Relaxed structures from a DFT study of H2 adsorbed on Ru(10-15)

They can include metastable forms and reference structures, such as a clean host or a free molecule. Learned potentials proposed many of the starting structures, and made any amorphous part.

A slab (H2Ru80), relaxed in rev-vdW-DF2 with the first 40 atoms held:
82
Lattice="12.5651 0 0 -1.1695 10.7792 0 0 0 22.5" pbc="T T F"
Ru 6.883 0.747 6
Ru 6.591 3.442 6
Ru 6.299 6.136 6
Ru 6.006 8.831 6
Ru 0.308 0.034 6.134
Ru 0.016 2.728 6.134
Ru -0.276 5.423 6.134
Ru -0.569 8.118 6.134
Ru 4.544 1.856 6.804
Ru 4.252 4.551 6.804
Ru 3.96 7.246 6.804
Ru 3.667 9.941 6.804
Ru 10.535 1.143 6.937
Ru 10.242 3.838 6.937
Ru 9.95 6.533 6.937
Ru 9.657 9.227 6.937
Ru 2.498 0.271 7.607
Ru 2.205 2.966 7.607
Ru 1.913 5.661 7.607
Ru 1.621 8.355 7.607
Ru 8.196 2.252 7.741
Ru 7.903 4.947 7.741
Ru 7.611 7.642 7.741
Ru 7.318 10.337 7.741
Ru 0.159 1.381 8.411
Ru -0.134 4.075 8.411
Ru -0.426 6.77 8.411
Ru -0.718 9.465 8.411
Ru 6.149 0.667 8.544
Ru 5.857 3.362 8.544
Ru 5.564 6.057 8.544
Ru 5.272 8.752 8.544
Ru 10.385 2.49 9.214
Ru 10.092 5.185 9.214
Ru 9.8 7.88 9.214
Ru 9.508 10.574 9.214
Ru 3.81 1.777 9.348
Ru 3.518 4.471 9.348
Ru 3.225 7.166 9.348
Ru 2.933 9.861 9.348
Ru 8.345 0.909 10.005
Ru 8.056 3.601 10.009
Ru 7.764 6.295 10.009
Ru 7.469 8.987 10.004
Ru 1.765 0.191 10.114
Ru 1.477 2.884 10.119
Ru 1.186 5.581 10.112
Ru 0.892 8.277 10.119
Ru 6.002 2.016 10.794
Ru 5.71 4.71 10.795
Ru 5.418 7.406 10.795
Ru 5.125 10.099 10.794
Ru 11.976 1.301 10.935
Ru 11.673 3.997 10.941
Ru 11.382 6.684 10.941
Ru 11.098 9.383 10.935
Ru 3.928 0.425 11.647
Ru 3.633 3.123 11.647
Ru 3.346 5.816 11.644
Ru 3.05 8.509 11.647
Ru 9.633 2.402 11.732
Ru 9.334 5.103 11.746
Ru 9.046 7.804 11.733
Ru 8.737 10.491 11.728
Ru 1.593 1.55 12.321
Ru 1.287 4.229 12.321
Ru 0.995 6.922 12.321
Ru 0.72 9.605 12.321
Ru 7.551 0.82 12.468
Ru 7.256 3.517 12.47
Ru 6.966 6.208 12.47
Ru 6.674 8.906 12.467
Ru 11.894 2.668 13.082
Ru 11.595 5.348 13.088
Ru 11.312 8.03 13.081
Ru 11.018 10.74 13.12
Ru 5.32 1.941 13.229
Ru 5.03 4.635 13.231
Ru 4.738 7.331 13.23
Ru 4.446 10.025 13.229
H 10.634 10.725 14.839
H -1.04 10.767 14.807

A slab (H2Ru80), relaxed in rev-vdW-DF2 with the first 40 atoms held:
82
Lattice="12.5651 0 0 -1.1695 10.7792 0 0 0 22.5" pbc="T T F"
Ru 6.883 0.747 6
Ru 6.591 3.442 6
Ru 6.299 6.136 6
Ru 6.006 8.831 6
Ru 0.308 0.034 6.134
Ru 0.016 2.728 6.134
Ru -0.276 5.423 6.134
Ru -0.569 8.118 6.134
Ru 4.544 1.856 6.804
Ru 4.252 4.551 6.804
Ru 3.96 7.246 6.804
Ru 3.667 9.941 6.804
Ru 10.535 1.143 6.937
Ru 10.242 3.838 6.937
Ru 9.95 6.533 6.937
Ru 9.657 9.227 6.937
Ru 2.498 0.271 7.607
Ru 2.205 2.966 7.607
Ru 1.913 5.661 7.607
Ru 1.621 8.355 7.607
Ru 8.196 2.252 7.741
Ru 7.903 4.947 7.741
Ru 7.611 7.642 7.741
Ru 7.318 10.337 7.741
Ru 0.159 1.381 8.411
Ru -0.134 4.075 8.411
Ru -0.426 6.77 8.411
Ru -0.718 9.465 8.411
Ru 6.149 0.667 8.544
Ru 5.857 3.362 8.544
Ru 5.564 6.057 8.544
Ru 5.272 8.752 8.544
Ru 10.385 2.49 9.214
Ru 10.092 5.185 9.214
Ru 9.8 7.88 9.214
Ru 9.508 10.574 9.214
Ru 3.81 1.777 9.348
Ru 3.518 4.471 9.348
Ru 3.225 7.166 9.348
Ru 2.933 9.861 9.348
Ru 8.346 0.907 10.008
Ru 8.056 3.601 10.009
Ru 7.763 6.296 10.009
Ru 7.469 8.989 10.007
Ru 1.761 0.19 10.114
Ru 1.476 2.883 10.118
Ru 1.183 5.581 10.115
Ru 0.89 8.278 10.118
Ru 6.002 2.014 10.795
Ru 5.708 4.71 10.796
Ru 5.418 7.407 10.796
Ru 5.125 10.1 10.795
Ru 11.972 1.314 10.92
Ru 11.673 3.997 10.947
Ru 11.382 6.684 10.946
Ru 11.098 9.37 10.921
Ru 3.923 0.425 11.649
Ru 3.632 3.121 11.645
Ru 3.344 5.816 11.644
Ru 3.048 8.51 11.647
Ru 9.633 2.403 11.73
Ru 9.334 5.103 11.743
Ru 9.047 7.804 11.73
Ru 8.754 10.493 11.736
Ru 1.577 1.536 12.324
Ru 1.287 4.229 12.325
Ru 0.995 6.923 12.325
Ru 0.701 9.614 12.324
Ru 7.551 0.819 12.47
Ru 7.255 3.517 12.47
Ru 6.965 6.208 12.47
Ru 6.674 8.907 12.47
Ru 11.896 2.657 13.089
Ru 11.601 5.349 13.088
Ru 11.311 8.041 13.088
Ru 11.004 10.738 13.133
Ru 5.321 1.94 13.229
Ru 5.029 4.635 13.23
Ru 4.737 7.332 13.23
Ru 4.445 10.026 13.229
H 11.976 0.39 14.835
H 10.921 10.277 14.837

A slab (H2Ru80), relaxed in rev-vdW-DF2 with the first 40 atoms held:
82
Lattice="12.5651 0 0 -1.1695 10.7792 0 0 0 22.5" pbc="T T F"
Ru 6.883 0.747 6
Ru 6.591 3.442 6
Ru 6.299 6.136 6
Ru 6.006 8.831 6
Ru 0.308 0.034 6.134
Ru 0.016 2.728 6.134
Ru -0.276 5.423 6.134
Ru -0.569 8.118 6.134
Ru 4.544 1.856 6.804
Ru 4.252 4.551 6.804
Ru 3.96 7.246 6.804
Ru 3.667 9.941 6.804
Ru 10.535 1.143 6.937
Ru 10.242 3.838 6.937
Ru 9.95 6.533 6.937
Ru 9.657 9.227 6.937
Ru 2.498 0.271 7.607
Ru 2.205 2.966 7.607
Ru 1.913 5.661 7.607
Ru 1.621 8.355 7.607
Ru 8.196 2.252 7.741
Ru 7.903 4.947 7.741
Ru 7.611 7.642 7.741
Ru 7.318 10.337 7.741
Ru 0.159 1.381 8.411
Ru -0.134 4.075 8.411
Ru -0.426 6.77 8.411
Ru -0.718 9.465 8.411
Ru 6.149 0.667 8.544
Ru 5.857 3.362 8.544
Ru 5.564 6.057 8.544
Ru 5.272 8.752 8.544
Ru 10.385 2.49 9.214
Ru 10.092 5.185 9.214
Ru 9.8 7.88 9.214
Ru 9.508 10.574 9.214
Ru 3.81 1.777 9.348
Ru 3.518 4.471 9.348
Ru 3.225 7.166 9.348
Ru 2.933 9.861 9.348
Ru 8.349 0.904 10.008
Ru 8.054 3.599 10.016
Ru 7.761 6.297 10.016
Ru 7.471 8.992 10.007
Ru 1.769 0.192 10.113
Ru 1.472 2.885 10.109
Ru 1.179 5.582 10.108
Ru 0.892 8.275 10.113
Ru 5.996 2.02 10.793
Ru 5.718 4.711 10.775
Ru 5.413 7.399 10.792
Ru 5.124 10.1 10.794
Ru 11.966 1.298 10.935
Ru 11.678 3.993 10.935
Ru 11.381 6.688 10.934
Ru 11.093 9.384 10.935
Ru 3.63 3.112 11.634
Ru 3.336 5.824 11.635
Ru 3.927 0.434 11.653
Ru 9.626 2.408 11.744
Ru 9.335 5.103 11.742
Ru 9.041 7.797 11.745
Ru 3.052 8.503 11.653
Ru 8.754 10.493 11.742
Ru 1.574 1.534 12.324
Ru 1.298 4.229 12.315
Ru 0.987 6.921 12.324
Ru 0.708 9.618 12.321
Ru 7.546 0.824 12.467
Ru 7.268 3.51 12.466
Ru 6.975 6.217 12.465
Ru 6.669 8.901 12.467
Ru 11.891 2.655 13.08
Ru 11.597 5.347 13.08
Ru 11.301 8.044 13.079
Ru 11.011 10.737 13.079
Ru 5.319 1.924 13.231
Ru 4.73 7.348 13.231
Ru 4.442 10.025 13.226
Ru 5.011 4.635 13.279
H 5.408 4.214 14.933
H 5.321 5.125 14.932

A slab (H2Ru80), relaxed in rev-vdW-DF2 with the first 40 atoms held:
82
Lattice="12.5651 0 0 -1.1695 10.7792 0 0 0 22.5" pbc="T T F"
Ru 6.883 0.747 6
Ru 6.591 3.442 6
Ru 6.299 6.136 6
Ru 6.006 8.831 6
Ru 0.308 0.034 6.134
Ru 0.016 2.728 6.134
Ru -0.276 5.423 6.134
Ru -0.569 8.118 6.134
Ru 4.544 1.856 6.804
Ru 4.252 4.551 6.804
Ru 3.96 7.246 6.804
Ru 3.667 9.941 6.804
Ru 10.535 1.143 6.937
Ru 10.242 3.838 6.937
Ru 9.95 6.533 6.937
Ru 9.657 9.227 6.937
Ru 2.498 0.271 7.607
Ru 2.205 2.966 7.607
Ru 1.913 5.661 7.607
Ru 1.621 8.355 7.607
Ru 8.196 2.252 7.741
Ru 7.903 4.947 7.741
Ru 7.611 7.642 7.741
Ru 7.318 10.337 7.741
Ru 0.159 1.381 8.411
Ru -0.134 4.075 8.411
Ru -0.426 6.77 8.411
Ru -0.718 9.465 8.411
Ru 6.149 0.667 8.544
Ru 5.857 3.362 8.544
Ru 5.564 6.057 8.544
Ru 5.272 8.752 8.544
Ru 10.385 2.49 9.214
Ru 10.092 5.185 9.214
Ru 9.8 7.88 9.214
Ru 9.508 10.574 9.214
Ru 3.81 1.777 9.348
Ru 3.518 4.471 9.348
Ru 3.225 7.166 9.348
Ru 2.933 9.861 9.348
Ru 8.349 0.904 10.008
Ru 8.054 3.599 10.016
Ru 7.761 6.297 10.016
Ru 7.471 8.992 10.008
Ru 1.768 0.192 10.113
Ru 1.472 2.885 10.109
Ru 1.179 5.582 10.108
Ru 0.891 8.275 10.113
Ru 5.996 2.02 10.793
Ru 5.718 4.711 10.775
Ru 5.412 7.399 10.793
Ru 5.124 10.1 10.794
Ru 11.966 1.298 10.935
Ru 11.678 3.993 10.935
Ru 11.381 6.688 10.935
Ru 11.093 9.384 10.935
Ru 3.63 3.111 11.634
Ru 3.336 5.824 11.635
Ru 3.927 0.434 11.653
Ru 9.626 2.408 11.744
Ru 9.334 5.103 11.742
Ru 9.04 7.797 11.745
Ru 3.051 8.503 11.653
Ru 8.754 10.493 11.742
Ru 1.574 1.534 12.324
Ru 1.299 4.229 12.315
Ru 0.987 6.921 12.324
Ru 0.708 9.618 12.321
Ru 7.545 0.824 12.467
Ru 7.268 3.51 12.466
Ru 6.974 6.217 12.466
Ru 6.669 8.9 12.468
Ru 11.89 2.655 13.08
Ru 11.597 5.347 13.08
Ru 11.3 8.044 13.079
Ru 11.01 10.737 13.08
Ru 5.318 1.923 13.231
Ru 4.73 7.348 13.231
Ru 4.442 10.025 13.226
Ru 5.007 4.634 13.279
H 5.396 4.213 14.937
H 5.308 5.12 14.937
